Relaxed surfaces of Ir3In3Ge4 (Im-3m)

Miller indices refer to the conventional cell with roughly a = 9.0 Å. A slab's termination, or an adsorbate's site, needn't be the most stable one. Unless it was free, the lattice is the bulk crystal's, which may come from another functional.

A (111) slab (32 Ge, 24 In and 24 Ir atoms), relaxed in r2SCAN:
80
Lattice="12.7788 0 0 6.3894 11.0668 0 0 0 24.5853" pbc="T T F"
Ge 0 0 7.694
Ge 12.779 5.165 8.121
Ge 10.863 8.484 8.121
Ge 14.695 8.484 8.121
Ir 2.073 1.197 8.183
Ir 10.706 1.197 8.183
Ir 6.389 8.674 8.183
In 4.709 0.798 8.275
In 8.07 0.798 8.275
In 3.046 3.679 8.275
In 9.733 3.679 8.275
In 4.726 6.59 8.275
In 8.053 6.59 8.275
Ge 12.779 2.525 8.76
Ge 8.576 9.804 8.76
Ge 16.982 9.804 8.76
Ir 10.702 6.179 8.897
Ir 14.856 6.179 8.897
Ir 12.779 9.776 8.897
Ge 12.779 7.378 9.752
Ge 6.389 3.689 9.953
Ge 2.028 1.171 10.599
Ge 10.751 1.171 10.599
Ir 6.389 1.283 10.565
Ir 4.306 4.892 10.565
Ir 8.473 4.892 10.565
Ge 6.389 8.725 10.599
In 11.168 4.579 11.016
In 14.39 4.579 11.016
In 9.549 7.383 11.016
In 16.008 7.383 11.016
In 11.16 10.172 11.016
In 14.398 10.172 11.016
Ir 12.779 2.394 11.376
Ir 8.463 9.87 11.376
Ir 17.095 9.87 11.376
Ge 4.318 2.493 11.452
Ge 8.461 2.493 11.452
Ge 6.389 6.081 11.452
Ge 0 0 12.204
Ge 12.779 7.378 12.381
Ge 6.389 1.297 13.133
Ge 4.318 4.885 13.133
Ge 8.461 4.885 13.133
Ir 12.779 4.983 13.21
Ir 10.705 8.575 13.21
Ir 14.852 8.575 13.21
In 11.168 2.799 13.57
In 14.39 2.799 13.57
In 8.008 8.272 13.57
In 17.549 8.272 13.57
In 9.619 11.062 13.57
In 15.939 11.062 13.57
Ir 4.306 2.486 14.02
Ir 8.473 2.486 14.02
Ir 6.389 6.095 14.02
Ge 10.751 6.207 13.986
Ge 14.807 6.207 13.986
Ge 12.779 9.719 13.986
Ge 6.389 3.689 14.633
Ge 0 0 14.833
Ir 2.077 1.199 15.688
Ir 10.702 1.199 15.688
Ir 6.389 8.668 15.688
Ge 12.779 4.853 15.825
Ge 10.592 8.64 15.825
Ge 14.965 8.64 15.825
In 4.726 0.788 16.31
In 8.053 0.788 16.31
In 3.046 3.699 16.31
In 9.733 3.699 16.31
In 4.709 6.58 16.31
In 8.07 6.58 16.31
Ir 10.706 6.181 16.403
Ir 14.851 6.181 16.403
Ir 12.779 9.771 16.403
Ge 12.779 2.213 16.464
Ge 8.306 9.96 16.464
Ge 17.252 9.96 16.464
Ge 12.779 7.378 16.891

A (110) slab (16 Ge, 12 In and 12 Ir atoms), relaxed in r2SCAN:
40
Lattice="7.8254 0 0 -2.6085 7.3779 0 0 0 27.1188" pbc="T T F"
In 3.913 0 7.365
Ir 4.22 2.428 8.417
Ge 1.767 2.589 8.434
Ge 3.45 4.789 8.434
Ir 0.997 4.95 8.417
In 6.531 1.125 8.741
In -1.314 6.252 8.741
Ir 0.887 1.249 10.351
Ge 3.415 1.263 10.429
Ge 0.049 3.708 10.366
Ge 5.168 3.669 10.366
Ge 1.802 6.115 10.429
Ir 4.33 6.129 10.351
In 6.524 0.919 11.98
In -1.307 6.459 11.98
Ge 1.756 2.496 12.418
Ir 4.31 2.486 12.438
Ir 0.907 4.892 12.438
Ge 3.461 4.882 12.418
In -1.304 3.689 13.549
In 3.913 0 13.57
Ge 0.853 1.193 14.701
Ir 6.124 1.203 14.681
Ir -0.907 6.175 14.681
Ge 4.364 6.185 14.701
In 3.91 2.77 15.139
In 1.307 4.608 15.139
Ge -0.806 2.426 16.69
Ge 6.023 4.952 16.69
Ge 5.266 0.019 16.753
Ir 1.722 2.44 16.768
Ir 3.495 4.938 16.768
Ge -0.049 7.358 16.753
In 3.903 2.564 18.378
In 1.314 4.814 18.378
Ge 0.841 1.1 18.685
Ir 6.214 1.261 18.702
Ir -0.997 6.117 18.702
Ge 4.376 6.278 18.685
In -1.304 3.689 19.754

A (211) slab (24 Ge, 18 In and 18 Ir atoms), relaxed in r2SCAN:
60
Lattice="7.8254 0 0 0 12.7788 0 0 0 25.4068" pbc="T T F"
In 6.037 9.256 7.209
Ge 0.489 6.339 7.334
In 1.397 1.633 8.073
In 1.452 11.116 8.059
Ge 3.373 8.32 8.426
Ir 0.893 8.437 8.438
Ir 0.924 4.309 8.51
Ir 3.511 0.002 8.603
Ge 3.318 4.458 8.576
Ge 5.985 12.775 8.772
Ge 4.404 2.126 9.608
In 6.348 4.747 9.618
Ge 4.373 10.655 9.63
Ir 6.945 10.658 9.627
Ir 6.957 2.074 9.656
Ge 1.693 6.403 9.735
Ir 4.21 6.402 9.701
In 6.509 7.904 9.938
Ge 2.722 0.005 10.908
In 1.268 3.206 10.923
In 1.303 9.586 10.875
Ge 7.82 12.764 10.853
In 3.925 4.771 11.833
In 3.908 8.01 11.834
Ir 3.547 2.075 12.026
Ge 6.089 2.056 12.025
Ir 3.544 10.705 12.041
Ge 6.079 10.72 12.022
Ge 0.776 6.386 12.193
Ir 6.089 6.387 12.17
Ge 4.441 0.003 13.214
Ir 6.953 0.002 13.237
Ir 1.67 4.315 13.381
Ge 6.953 4.334 13.382
Ge 6.963 8.448 13.385
Ir 1.673 8.463 13.366
In 1.292 1.618 13.574
In 1.309 11.158 13.573
In 3.949 3.184 14.484
Ge 2.495 6.384 14.498
In 3.914 9.582 14.531
Ge 5.223 6.404 14.554
In 6.533 11.264 15.469
Ir 1.007 12.766 15.706
Ge 3.524 12.765 15.671
In 6.694 1.643 15.789
Ge 0.813 4.264 15.799
Ir 6.085 4.315 15.751
Ge 0.844 8.513 15.777
Ir 6.097 8.511 15.78
Ge 7.057 6.393 16.635
Ge 1.898 1.931 16.83
Ir 1.706 6.388 16.804
Ir 4.293 2.081 16.897
Ir 4.324 10.731 16.969
Ge 1.844 10.849 16.98
In 3.819 4.757 17.334
In 3.765 8.052 17.348
Ge 4.728 0.051 18.073
In 7.006 9.912 18.198

A (100) slab (24 Ge, 18 In and 18 Ir atoms), relaxed in r2SCAN:
60
Lattice="9.036 0 0 0 9.036 0 0 0 29.2891" pbc="T T F"
In 0 4.518 7.506
Ir 0 0 7.563
Ge 1.446 1.435 8.863
Ge 7.59 1.435 8.863
Ge 1.446 7.601 8.863
Ge 7.59 7.601 8.863
In 4.518 2.237 10.079
Ir 0 2.99 10.148
Ir 0 6.046 10.148
In 4.518 6.799 10.079
Ir 2.969 0 10.167
Ir 6.067 0 10.167
In 2.258 4.518 10.166
In 6.778 4.518 10.166
Ge 1.475 1.476 11.644
Ge 7.561 1.476 11.644
Ir 4.518 4.518 11.555
Ge 1.475 7.56 11.644
Ge 7.561 7.56 11.644
In 4.518 0 12.423
In 0 4.518 12.431
Ir 0 0 13.059
Ge 3.076 3.069 13.153
Ge 5.96 3.069 13.153
Ge 3.076 5.967 13.153
Ge 5.96 5.967 13.153
In 2.249 0 14.645
In 6.787 0 14.645
Ir 4.518 1.593 14.645
In 0 2.253 14.645
Ir 1.604 4.518 14.645
Ir 7.432 4.518 14.645
In 0 6.783 14.645
Ir 4.518 7.443 14.645
Ge 3.076 3.069 16.136
Ge 5.96 3.069 16.136
Ge 3.076 5.967 16.136
Ge 5.96 5.967 16.136
Ir 0 0 16.23
In 4.518 0 16.866
In 0 4.518 16.858
Ge 1.475 1.476 17.645
Ge 7.561 1.476 17.645
Ge 1.475 7.56 17.645
Ge 7.561 7.56 17.645
Ir 4.518 4.518 17.734
Ir 2.969 0 19.122
Ir 6.067 0 19.122
Ir 0 2.99 19.141
In 2.258 4.518 19.123
In 6.778 4.518 19.123
Ir 0 6.046 19.141
In 4.518 2.237 19.21
In 4.518 6.799 19.21
Ge 1.446 1.435 20.427
Ge 7.59 1.435 20.427
Ge 1.446 7.601 20.427
Ge 7.59 7.601 20.427
Ir 0 0 21.726
In 0 4.518 21.783
